Relaxed structures: I41/amd MoB(001) on Fm-3m Cu(100)

5 cells of MoB(001) on 8 of Cu(100), with [120] along [001]; the film is strained by +2.5% and +2.5% in the plane and −1.6% along its normal. The learned potential PET-MAD placed the film on the substrate, for up to three pairs of terminations. DFT then relaxed up to 6 Å on each side of the interface, with the rest of the substrate held and the rest of the film rigid, and the same atoms of each slab alone.

The interface (30 B, 56 Cu and 30 Mo atoms), relaxed in r2SCAN+rVV10:
116
Lattice="5.0479 5.0479 0 -5.0479 5.0479 0 0 0 38.4" pbc="T T F"
Cu 0 2.523 7.541
Cu -2.524 5.047 7.541
Cu 0 5.047 7.541
Cu 2.524 5.047 7.541
Cu -2.524 7.571 7.541
Cu 0 7.571 7.541
Cu 2.524 7.571 7.541
Cu 0 10.095 7.541
Cu 1.261 1.261 9.259
Cu -1.263 3.784 9.259
Cu 1.261 3.784 9.259
Cu 3.785 3.785 9.259
Cu -1.263 6.308 9.259
Cu 1.261 6.308 9.259
Cu 3.785 6.308 9.259
Cu 1.261 8.832 9.259
Cu 0.001 0.001 11.037
Cu -2.523 2.525 11.037
Cu 0.001 2.525 11.037
Cu 2.525 2.525 11.037
Cu -2.523 5.049 11.037
Cu 0.001 5.049 11.037
Cu 2.525 5.049 11.037
Cu 0.001 7.573 11.037
Cu -1.262 1.262 12.791
Cu 1.262 1.262 12.791
Cu -3.786 3.786 12.791
Cu -1.262 3.786 12.791
Cu 1.262 3.786 12.791
Cu 3.786 3.786 12.791
Cu -1.262 6.31 12.791
Cu 1.262 6.31 12.791
Cu 0.002 0.011 14.535
Cu 0.001 2.522 14.543
Cu 2.525 2.527 14.541
Cu -2.514 5.047 14.535
Cu 0 5.044 14.541
Cu 2.524 5.048 14.542
Cu -0.01 7.571 14.536
Cu 2.523 7.559 14.535
Cu -1.273 3.769 16.222
Cu 3.795 3.803 16.222
Cu -3.767 6.3 16.223
Cu 1.247 6.315 16.223
Cu -1.259 1.262 16.442
Cu 1.261 3.784 16.395
Cu -1.26 6.309 16.437
Cu 1.262 8.831 16.367
Cu -2.264 2.811 18.18
Cu -2.817 5.292 18.175
Cu 0.298 7.32 18.176
Cu -0.256 9.802 18.181
Cu 0.485 2.176 18.257
Cu 2.873 3 18.252
Cu -0.344 4.564 18.252
Cu 2.044 5.389 18.256
B 1.264 3.782 19.697
B 0.252 0.767 19.886
B -1.753 4.796 19.884
B 2.277 6.797 19.886
B -0.767 7.816 19.884
Mo -0.773 2.785 20.416
Mo 3.301 4.779 20.416
Mo 0.265 5.819 20.416
Mo -2.784 6.793 20.416
Mo 1.264 8.83 20.352
Mo 0.251 0.755 22.185
Mo 1.264 3.782 22.151
Mo -1.757 4.796 22.185
Mo 2.277 6.809 22.185
Mo -0.762 7.816 22.185
B -0.755 2.772 22.849
B 3.284 4.792 22.849
B 0.255 5.802 22.85
B -2.774 6.81 22.85
B 1.264 8.83 22.83
B 0.76 2.273 23.881
B -2.27 3.283 23.886
B 1.769 5.291 23.881
B -1.259 6.306 23.891
B -0.249 9.329 23.886
Mo 2.773 3.281 24.565
Mo -0.244 4.283 24.565
Mo -3.285 5.297 24.568
Mo 3.788 6.306 24.567
Mo 0.766 7.315 24.568
Mo 0.76 2.268 26.323
Mo -2.269 3.277 26.323
Mo 1.769 5.296 26.323
Mo -1.26 6.306 26.323
Mo -0.25 9.335 26.323
B 2.779 3.276 27
B -0.25 4.286 27
B -3.278 5.295 27
B 3.789 6.305 27
B 0.76 7.315 27
B -0.755 2.77 28.086
B 3.283 4.789 28.086
B 0.254 5.799 28.086
B -2.774 6.809 28.086
B 1.264 8.828 28.086
Mo 0.256 0.751 28.684
Mo 1.266 3.78 28.684
Mo -1.763 4.79 28.684
Mo 2.275 6.809 28.684
Mo -0.754 7.819 28.684
Mo -0.755 2.772 30.562
Mo 3.283 4.791 30.562
Mo 0.254 5.8 30.562
Mo -2.775 6.81 30.562
Mo 1.264 8.829 30.562
B 0.257 0.754 30.885
B 1.267 3.783 30.885
B -1.762 4.792 30.885
B 2.276 6.811 30.885
B -0.752 7.821 30.885

The strained slab of I41/amd MoB(001) alone (30 B and 30 Mo atoms), relaxed in r2SCAN+rVV10:
60
Lattice="5.0479 5.0479 0 -5.0479 5.0479 0 0 0 24" pbc="T T F"
B 0.258 0.753 6.518
B 1.268 3.782 6.518
B -1.761 4.791 6.518
B 2.277 6.811 6.518
B -0.752 7.82 6.518
Mo -0.752 2.772 6.912
Mo -3.78 3.782 6.912
Mo 3.287 4.791 6.912
Mo 0.258 5.801 6.912
Mo -2.771 6.811 6.912
Mo 0.258 0.753 8.751
Mo 1.268 3.782 8.751
Mo -1.761 4.791 8.751
Mo 2.277 6.811 8.751
Mo -0.752 7.82 8.751
B -0.752 2.772 9.377
B -3.78 3.782 9.377
B 3.287 4.791 9.377
B 0.258 5.801 9.377
B -2.771 6.811 9.377
B 0.763 2.268 10.442
B -2.266 3.277 10.442
B 1.772 5.296 10.442
B -1.257 6.306 10.442
B -0.247 9.335 10.442
Mo -1.256 1.258 11.119
Mo 2.782 3.277 11.119
Mo -0.247 4.287 11.119
Mo -3.276 5.296 11.119
Mo 0.763 7.315 11.119
Mo 0.763 2.268 12.876
Mo -2.266 3.277 12.876
Mo 1.772 5.296 12.876
Mo -1.257 6.306 12.876
Mo -0.247 9.335 12.876
B -1.256 1.257 13.553
B 2.782 3.276 13.553
B -0.247 4.286 13.553
B -3.275 5.295 13.553
B 0.763 7.315 13.553
B -0.752 2.77 14.639
B -3.781 3.78 14.639
B 3.286 4.79 14.639
B 0.258 5.799 14.639
B -2.771 6.809 14.639
Mo 0.259 0.752 15.237
Mo 1.269 3.78 15.237
Mo -1.76 4.79 15.237
Mo 2.278 6.809 15.237
Mo -0.751 7.819 15.237
Mo -0.752 2.772 17.115
Mo -3.781 3.781 17.115
Mo 3.286 4.791 17.115
Mo 0.257 5.8 17.115
Mo -2.771 6.81 17.115
B 0.26 0.754 17.438
B 1.27 3.783 17.438
B -1.759 4.792 17.438
B 2.279 6.811 17.438
B -0.749 7.821 17.438
